Relaxed surfaces of SrPt2Ge2 (P21/c)

Miller indices refer to the conventional cell with roughly a = 9.9 Å, b = 4.5 Å, c = 8.9 Å, beta = 91.3°. A slab's termination, or an adsorbate's site, needn't be the most stable one. Unless it was free, the lattice is the bulk crystal's, which may come from another functional.

A (001) slab (16 Ge, 16 Pt and 8 Sr atoms), relaxed in r2SCAN:
40
Lattice="4.5037 0 0 0 9.8372 0 0 0 31.2739" pbc="T T F"
Ge 1.373 4.039 7.672
Ge 3.536 0.348 7.766
Sr 1.266 7.522 7.845
Pt 1.29 1.506 7.922
Pt 3.638 5.014 8.157
Ge 1.208 0.168 10
Pt 1.37 5.153 10.015
Pt 3.459 8.831 9.982
Sr 3.432 2.665 10.077
Ge 3.571 6.331 10.225
Pt 1.078 1.401 12.21
Ge 0.918 3.966 12.233
Ge 3.323 0.215 12.252
Sr 1.078 7.667 12.345
Pt 3.091 5.179 12.423
Pt 0.8 5.188 14.406
Ge 1.058 0.281 14.503
Sr 3.328 2.67 14.482
Pt 3.316 8.938 14.536
Ge 3.12 6.367 14.662
Ge 1.384 4.079 16.612
Pt 1.188 1.508 16.737
Ge 3.445 0.328 16.771
Sr 1.175 7.776 16.792
Pt 3.703 5.258 16.868
Sr 3.426 2.779 18.929
Pt 1.412 5.267 18.851
Ge 1.181 0.394 19.022
Ge 3.585 6.48 19.041
Pt 3.426 9.045 19.064
Ge 0.933 4.115 21.049
Sr 1.071 7.781 21.197
Ge 3.296 0.441 21.274
Pt 1.045 1.615 21.292
Pt 3.133 5.293 21.258
Pt 0.865 5.432 23.117
Sr 3.237 2.924 23.429
Pt 3.213 8.94 23.352
Ge 0.968 0.261 23.508
Ge 3.131 6.408 23.602

A (001) slab (16 Ge, 16 Pt and 8 Sr atoms), relaxed in r2SCAN:
40
Lattice="4.5037 0 0 0 9.8372 0 0 0 31.2693" pbc="T T F"
Ge 3.451 6.147 7.721
Ge 1.212 9.801 7.746
Sr 3.45 2.67 7.821
Pt 3.463 8.667 7.925
Pt 1.197 5.187 8.156
Pt 1.179 1.352 9.933
Ge 3.435 0.188 9.996
Ge 1.206 3.817 10.14
Pt 3.483 5.072 10.119
Sr 1.195 7.555 10.123
Ge 1.135 0.215 12.243
Pt 1.332 5.11 12.23
Sr 3.359 2.605 12.29
Pt 3.386 8.872 12.253
Ge 3.526 6.293 12.407
Ge 0.801 3.973 14.436
Ge 3.239 0.232 14.506
Pt 0.997 1.411 14.484
Sr 0.995 7.677 14.55
Pt 2.987 5.18 14.639
Pt 0.735 5.165 16.631
Sr 3.247 2.668 16.72
Ge 0.987 0.275 16.763
Ge 3.053 6.372 16.833
Pt 3.249 8.933 16.785
Ge 1.275 4.052 18.862
Ge 3.387 0.293 19.026
Pt 1.134 1.473 19.016
Pt 3.583 5.234 19.039
Sr 1.107 7.74 18.98
Sr 3.447 2.79 21.146
Ge 3.458 6.528 21.129
Pt 1.231 5.273 21.15
Ge 1.183 0.319 21.273
Pt 3.43 8.993 21.337
Pt 3.449 5.158 23.113
Pt 1.211 1.678 23.344
Sr 1.199 7.675 23.448
Ge 3.464 0.543 23.523
Ge 1.199 4.198 23.548

A (100) slab (32 Ge, 32 Pt and 16 Sr atoms), relaxed in r2SCAN with the first 44 atoms held:
80
Lattice="8.9112 0 0 0 9.0075 0 0 0 35.0693" pbc="T T F"
Sr 5.333 3.332 12.527
Sr 0.877 3.423 12.527
Sr 5.333 7.836 12.527
Sr 0.877 7.927 12.527
Ge 7.629 0.851 13.896
Ge 3.173 1.401 13.896
Ge 7.629 5.355 13.896
Ge 3.173 5.905 13.896
Pt 5.373 0.786 15.025
Pt 0.917 1.466 15.025
Pt 7.322 3.038 15.037
Pt 2.866 3.718 15.037
Pt 5.373 5.29 15.025
Pt 0.917 5.97 15.025
Pt 7.322 7.542 15.037
Pt 2.866 8.221 15.037
Ge 5.066 3.103 16.165
Ge 0.61 3.653 16.165
Ge 5.066 7.607 16.165
Ge 0.61 8.157 16.165
Sr 7.362 1.081 17.535
Sr 2.906 1.171 17.535
Sr 7.362 5.584 17.535
Sr 2.906 5.675 17.535
Pt 5.113 3.311 18.738
Pt 0.658 3.444 18.738
Pt 5.113 7.815 18.738
Pt 0.658 7.948 18.738
Ge 5.13 1.053 19.94
Ge 0.675 1.199 19.94
Ge 5.13 5.557 19.94
Ge 0.675 5.702 19.94
Ge 7.34 3.305 19.956
Ge 2.884 3.45 19.956
Ge 7.34 7.809 19.956
Ge 2.884 7.954 19.956
Pt 7.357 1.06 21.158
Pt 2.902 1.192 21.158
Pt 7.357 5.563 21.158
Pt 2.902 5.696 21.158
Sr 5.109 3.332 22.362
Sr 0.653 3.423 22.362
Sr 5.109 7.836 22.362
Sr 0.653 7.927 22.362
Sr 7.569 1.05 7.879
Sr 3.114 5.706 7.879
Pt 0.882 3.393 9.035
Pt 5.337 3.363 9.035
Pt 0.881 7.896 9.056
Pt 5.337 7.867 9.056
Ge 0.983 1.148 10.032
Ge 5.259 1.117 10.037
Ge 0.804 5.639 10.037
Ge 5.438 5.608 10.032
Ge 3.11 3.394 10.07
Ge 7.566 3.361 10.07
Ge 7.567 7.715 10.071
Ge 3.111 8.048 10.071
Pt 7.572 1.044 11.255
Pt 3.117 5.712 11.255
Pt 3.115 1.207 11.371
Pt 7.571 5.548 11.371
Ge 2.965 1.42 23.729
Ge 7.421 5.335 23.729
Ge 7.394 0.827 23.763
Ge 2.938 5.928 23.763
Pt 5.154 0.696 24.908
Pt 0.693 1.568 24.855
Pt 7.106 3.005 24.916
Pt 2.65 3.751 24.916
Pt 5.149 5.188 24.855
Pt 0.699 6.059 24.908
Pt 7.025 7.509 24.86
Pt 2.569 8.254 24.86
Ge 4.838 2.964 25.913
Ge 0.383 3.791 25.913
Ge 4.681 7.436 25.892
Ge 0.225 8.327 25.892
Sr 2.661 1.182 27.118
Sr 7.117 5.573 27.118

A (302) slab (32 Ge, 32 Pt and 16 Sr atoms), relaxed in r2SCAN:
80
Lattice="4.5037 0 0 0 33.552 0 0 0 24.5402" pbc="T T F"
Ge 0.954 2.628 7.726
Ge 1.298 19.404 7.726
Pt 3.071 11.155 8.089
Pt 3.684 27.931 8.089
Pt 1.138 5.067 8.183
Pt 1.114 21.843 8.183
Sr 3.302 7.761 8.299
Ge 3.063 13.616 8.278
Sr 1.251 16.271 8.325
Sr 3.454 24.537 8.299
Ge 3.693 30.392 8.278
Sr 1.001 33.047 8.325
Ge 0.844 10.273 8.493
Ge 1.408 27.049 8.493
Pt 3.218 1.972 8.747
Pt 3.538 18.748 8.747
Ge 3.389 4.507 8.899
Pt 0.805 12.785 8.916
Ge 3.366 21.283 8.899
Pt 1.447 29.561 8.916
Ge 1.156 6.335 10.288
Pt 3.735 14.862 10.346
Ge 1.096 23.111 10.288
Pt 3.021 31.638 10.346
Pt 1.027 8.839 10.629
Pt 1.225 25.615 10.629
Ge 3.082 0.547 10.786
Ge 3.674 17.323 10.786
Sr 1.165 3.112 11.021
Sr 3.327 11.377 11.018
Sr 1.086 19.888 11.021
Sr 3.429 28.153 11.018
Ge 1.378 13.906 11.14
Ge 0.874 30.682 11.14
Pt 3.414 5.618 11.257
Pt 3.341 22.394 11.257
Pt 1.483 16.404 11.54
Pt 0.769 33.18 11.54
Ge 3.286 8.142 11.6
Ge 3.469 24.918 11.6
Ge 1.034 9.907 12.941
Ge 1.217 26.683 12.941
Pt 3.735 1.644 13
Pt 3.021 18.42 13
Pt 1.162 12.431 13.284
Pt 1.089 29.207 13.284
Ge 3.63 4.143 13.4
Ge 3.126 20.919 13.4
Sr 1.075 6.671 13.522
Sr 3.417 14.936 13.519
Sr 1.177 23.447 13.522
Sr 3.338 31.712 13.519
Ge 1.422 0.725 13.754
Ge 0.83 17.501 13.754
Pt 3.279 9.21 13.911
Pt 3.477 25.986 13.911
Pt 1.483 3.186 14.194
Pt 0.769 19.962 14.194
Ge 3.408 11.713 14.253
Ge 3.348 28.489 14.253
Pt 3.057 5.263 15.625
Ge 1.137 13.541 15.641
Pt 3.698 22.039 15.625
Ge 1.114 30.317 15.641
Pt 0.966 16.076 15.794
Pt 1.286 32.852 15.794
Ge 3.096 7.776 16.047
Ge 3.66 24.552 16.047
Sr 3.503 1.777 16.215
Sr 1.05 10.287 16.241
Sr 3.253 18.553 16.215
Sr 1.202 27.063 16.241
Ge 0.811 4.433 16.262
Ge 1.441 21.209 16.262
Pt 3.389 12.981 16.357
Pt 3.366 29.757 16.357
Pt 0.82 6.894 16.452
Pt 1.432 23.67 16.452
Ge 3.206 15.421 16.815
Ge 3.549 32.197 16.815

A (101) slab (16 Ge, 16 Pt and 8 Sr atoms), relaxed in r2SCAN:
40
Lattice="4.5037 0 0 0 13.4229 0 0 0 28.4844" pbc="T T F"
Pt 1.155 7.717 7.919
Ge 3.408 6.913 8.399
Sr 3.511 10.208 8.459
Pt 3.696 0.087 8.939
Ge 1.418 12.572 9.192
Ge 3.705 2.459 9.622
Sr 1.142 5.002 9.964
Pt 1.458 1.522 10.073
Ge 1.129 8.301 10.241
Pt 1.239 10.698 10.928
Pt 3.374 7.412 10.97
Ge 3.483 9.826 11.772
Pt 3.031 3.268 11.902
Sr 3.423 13.13 11.859
Ge 0.862 2.198 12.452
Ge 3.122 5.624 12.76
Pt 0.806 4.602 13.29
Ge 1.204 11.365 13.384
Sr 1.19 8.057 13.472
Pt 3.451 10.48 14.219
Pt 1.052 0.356 14.265
Sr 3.314 2.779 15.013
Ge 3.299 12.894 15.101
Pt 3.698 6.234 15.195
Ge 1.382 5.212 15.724
Ge 3.642 8.638 16.033
Pt 1.472 7.568 16.583
Sr 1.08 11.13 16.625
Ge 1.02 1.01 16.712
Pt 1.13 3.424 17.514
Pt 3.264 0.139 17.556
Ge 3.374 2.535 18.243
Pt 3.046 9.315 18.412
Sr 3.362 5.834 18.521
Ge 0.799 8.377 18.863
Ge 3.086 11.687 19.292
Pt 0.807 10.749 19.546
Sr 0.992 0.628 20.025
Ge 1.096 3.923 20.085
Pt 3.349 3.12 20.565

A (201) slab (24 Ge, 24 Pt and 12 Sr atoms), relaxed in r2SCAN with the first 25 atoms held:
60
Lattice="4.5037 0 0 0 20.5523 0 0 0 28.1312" pbc="T T F"
Ge 0.851 13.486 11.814
Pt 0.786 16.007 11.903
Ge 1.053 5.845 11.967
Pt 1.192 8.384 11.964
Sr 3.423 10.935 11.983
Sr 1.081 2.734 13.011
Pt 3.311 5.285 13.03
Ge 3.45 7.824 13.028
Pt 3.718 18.214 13.092
Ge 3.653 0.182 13.18
Ge 1.401 17.399 13.946
Pt 1.466 19.919 14.035
Ge 1.199 9.757 14.099
Pt 1.06 12.296 14.096
Sr 3.332 14.847 14.115
Sr 1.171 6.646 15.143
Pt 3.038 1.574 15.224
Pt 3.444 9.197 15.162
Ge 3.305 11.736 15.16
Ge 3.103 4.095 15.312
Ge 0.851 0.759 16.078
Pt 0.786 3.279 16.167
Ge 1.053 13.669 16.231
Pt 1.192 16.209 16.228
Sr 3.423 18.759 16.247
Ge 0.974 18.482 7.713
Sr 3.492 2.913 7.805
Pt 1.188 0.409 7.886
Sr 1.009 15.459 8.736
Ge 3.439 20.437 8.67
Pt 3.235 17.942 8.842
Ge 3.656 12.848 8.999
Pt 3.644 10.378 9.11
Ge 1.366 9.561 9.66
Pt 1.412 12.103 9.736
Sr 3.43 7.081 9.837
Ge 1.238 1.899 9.853
Pt 1.142 4.405 9.919
Pt 3.48 1.355 10.868
Ge 3.388 3.932 10.86
Pt 3.019 14.315 10.943
Sr 1.18 19.369 10.932
Ge 3.093 16.807 11.046
Sr 1.097 10.546 17.225
Pt 3.299 13.114 17.303
Ge 3.437 15.629 17.265
Pt 3.797 5.48 17.374
Ge 3.685 7.993 17.428
Ge 1.542 4.721 18.088
Pt 1.509 7.199 18.28
Pt 1.018 20.146 18.29
Sr 3.319 2.084 18.397
Ge 1.154 17.602 18.458
Pt 3.406 17.127 19.219
Pt 3.072 9.384 19.438
Ge 3.251 19.606 19.423
Sr 1.075 14.43 19.455
Ge 3.115 11.905 19.568
Pt 0.832 11.079 20.108
Ge 0.814 8.594 20.199

A (20-1) slab (24 Ge, 24 Pt and 12 Sr atoms), relaxed in r2SCAN with the first 25 atoms held:
60
Lattice="4.5037 0 0 0 20.16 0 0 0 28.5037" pbc="T T F"
Ge 3.305 6.802 12.047
Ge 3.653 19.239 12.021
Sr 1.171 1.751 12.097
Pt 3.311 4.265 12.071
Pt 3.038 16.768 12.109
Pt 0.786 15.061 13.049
Ge 1.053 4.866 13.112
Pt 1.06 7.404 13.088
Sr 3.423 9.918 13.062
Ge 1.401 12.59 13.137
Pt 3.444 0.375 14.244
Ge 3.45 2.913 14.221
Ge 3.103 15.349 14.195
Pt 3.718 12.878 14.283
Sr 1.081 18.021 14.27
Sr 3.332 6.028 15.236
Pt 1.466 11.171 15.223
Ge 1.199 0.977 15.285
Pt 1.192 3.514 15.262
Ge 0.851 8.7 15.311
Ge 3.653 11.46 16.368
Sr 1.171 14.132 16.444
Pt 3.311 16.646 16.418
Ge 3.305 19.183 16.394
Pt 3.038 8.989 16.456
Ge 3.229 14.628 7.691
Sr 1.242 9.674 7.84
Pt 3.417 12.155 7.896
Ge 1.162 12.723 8.648
Sr 3.34 17.627 8.669
Ge 1.242 0 8.774
Pt 0.997 15.196 8.855
Pt 1.135 2.381 9.167
Ge 3.385 3.089 9.813
Pt 3.507 0.506 9.851
Sr 1.087 5.592 9.929
Ge 3.495 10.715 9.887
Pt 3.422 8.212 9.985
Ge 1.17 8.731 10.909
Pt 1.236 11.291 10.888
Sr 3.371 13.791 10.947
Pt 1.449 18.92 10.895
Ge 0.827 16.481 10.965
Sr 3.467 2.181 17.387
Pt 0.67 7.332 17.386
Ge 1.047 17.272 17.422
Pt 1.086 19.787 17.438
Ge 1.377 4.822 17.535
Ge 2.908 7.455 18.471
Pt 3.507 12.743 18.49
Pt 3.691 5.13 18.635
Sr 1.136 10.271 18.631
Ge 3.407 15.257 18.676
Pt 1.156 15.801 19.386
Pt 1.331 3.388 19.645
Ge 1.282 13.312 19.636
Sr 3.356 18.436 19.617
Ge 1.206 0.833 19.671
Pt 3.464 1.535 20.304
Ge 3.593 3.914 20.731

A (110) slab (24 Ge, 24 Pt and 12 Sr atoms), relaxed in r2SCAN:
60
Lattice="8.9112 0 0 -0.2241 10.8169 0 0 0 27.6395" pbc="T T F"
Sr 7.408 7.037 7.908
Sr 5.25 1.762 7.959
Ge 5.066 9.316 8.63
Ge 0.675 9.428 8.702
Pt 7.393 3.957 9.119
Pt 2.989 3.905 9.186
Ge 0.773 4.963 9.188
Ge 5.164 4.995 9.222
Pt 2.893 10.395 9.235
Pt 7.299 10.366 9.211
Pt 0.761 7.283 10.163
Pt 5.241 7.315 10.21
Ge 2.979 1.774 10.31
Ge 7.529 1.773 10.262
Ge 2.98 8.311 10.603
Pt 0.737 2.97 10.804
Ge 7.472 8.393 10.752
Pt 5.232 2.94 10.889
Sr 0.743 10.604 11.803
Sr 5.2 10.586 11.766
Sr 3.074 5.284 11.873
Sr 7.513 5.273 11.887
Pt 7.466 2.101 12.728
Ge 0.861 7.468 12.723
Pt 3.02 2.12 12.755
Ge 5.328 7.483 12.765
Pt 3.087 8.573 13.177
Pt 7.555 8.59 13.249
Ge 0.825 3.206 13.347
Ge 5.292 3.221 13.408
Ge 3.395 0.095 14.231
Ge 7.863 0.11 14.293
Pt 0.908 5.543 14.39
Pt 5.376 5.56 14.463
Pt 1.221 1.215 14.911
Pt 5.667 1.196 14.885
Ge 3.135 6.65 14.875
Ge 7.602 6.665 14.916
Sr 7.721 3.529 15.837
Sr 5.39 8.849 15.766
Sr 0.95 8.86 15.753
Sr 3.263 3.547 15.874
Pt 7.95 0.346 16.835
Pt 3.455 0.376 16.75
Ge 0.991 5.74 16.887
Ge 5.483 5.822 17.036
Ge 5.708 1.542 17.33
Ge 1.158 1.543 17.378
Pt 3.222 6.818 17.43
Pt 7.702 6.85 17.477
Pt 5.57 3.738 18.405
Pt 1.165 3.767 18.429
Ge 3.299 9.138 18.418
Ge 7.69 9.17 18.451
Pt 1.07 10.176 18.521
Pt 5.474 10.228 18.454
Ge 7.788 4.705 18.937
Ge 3.397 4.816 19.009
Sr 3.437 1.554 19.68
Sr 1.055 7.096 19.731
